Relaxed surfaces of InF2MnO4 (Cmme)

Miller indices refer to the conventional cell with roughly a = 8.2 Å, b = 7.9 Å, c = 10.3 Å. A slab's termination, or an adsorbate's site, needn't be the most stable one. Unless it was free, the lattice is the bulk crystal's, which may come from another functional.

A (001) slab (8 F, 4 In, 4 Mn and 16 O atoms), relaxed in r2SCAN+rVV10 with the first 12 atoms held:
32
Lattice="5.7119 0 0 -0.2669 5.7057 0 0 0 32.2006" pbc="T T F"
F 4.084 4.279 11.67
O 0.443 0.464 13.037
O 2.279 2.388 13.037
Mn 1.361 1.426 13.983
O 2.283 0.546 14.88
O 0.439 2.306 14.88
O 5.006 3.399 17.32
O 3.162 5.159 17.32
Mn 4.084 4.279 18.218
O 3.166 3.317 19.163
O 5.002 5.241 19.163
F 1.361 1.426 20.531
O 5.006 3.399 7.169
O 3.161 5.159 7.169
Mn 4.084 4.279 8.066
O 3.166 3.318 9.013
O 5.001 5.241 9.013
F 1.361 1.426 10.381
In 0 0 11.025
F 4.217 1.426 11.025
In 2.723 2.853 11.025
F 1.228 4.279 11.025
In 0 0 21.176
F 4.217 1.426 21.176
In 2.722 2.853 21.176
F 1.228 4.279 21.176
F 4.084 4.279 21.819
O 0.444 0.465 23.188
O 2.279 2.388 23.188
Mn 1.361 1.426 24.134
O 2.284 0.546 25.031
O 0.439 2.307 25.031

A (001) slab (12 F, 6 In, 6 Mn and 24 O atoms), relaxed in r2SCAN+rVV10 with the first 16 atoms held:
48
Lattice="5.7119 0 0 -0.2669 5.7057 0 0 0 42.3509" pbc="T T F"
O 5.006 3.399 17.32
O 3.162 5.159 17.32
Mn 4.084 4.279 18.218
O 3.166 3.317 19.163
O 5.002 5.241 19.163
F 1.361 1.426 20.531
In 0 0 21.175
F 4.217 1.426 21.175
In 2.723 2.853 21.175
F 1.228 4.279 21.175
F 4.084 4.279 21.82
O 0.443 0.464 23.188
O 2.279 2.388 23.188
Mn 1.361 1.426 24.133
O 2.283 0.546 25.031
O 0.439 2.306 25.031
O 5.006 3.399 7.169
O 3.161 5.159 7.169
Mn 4.084 4.279 8.066
O 3.166 3.318 9.013
O 5.001 5.241 9.013
F 1.361 1.426 10.381
In 0 0 11.025
F 4.217 1.426 11.025
In 2.723 2.853 11.025
F 1.228 4.279 11.025
F 4.084 4.279 11.67
O 0.443 0.464 13.037
O 2.279 2.388 13.037
Mn 1.361 1.426 13.983
O 2.283 0.546 14.88
O 0.439 2.306 14.88
O 5.006 3.399 27.471
O 3.162 5.159 27.471
Mn 4.084 4.279 28.368
O 3.166 3.317 29.314
O 5.002 5.241 29.314
F 1.361 1.426 30.681
In 0 0 31.326
F 4.217 1.426 31.326
In 2.722 2.853 31.326
F 1.228 4.279 31.326
F 4.084 4.279 31.97
O 0.444 0.465 33.338
O 2.279 2.388 33.338
Mn 1.361 1.426 34.285
O 2.284 0.546 35.182
O 0.439 2.307 35.182
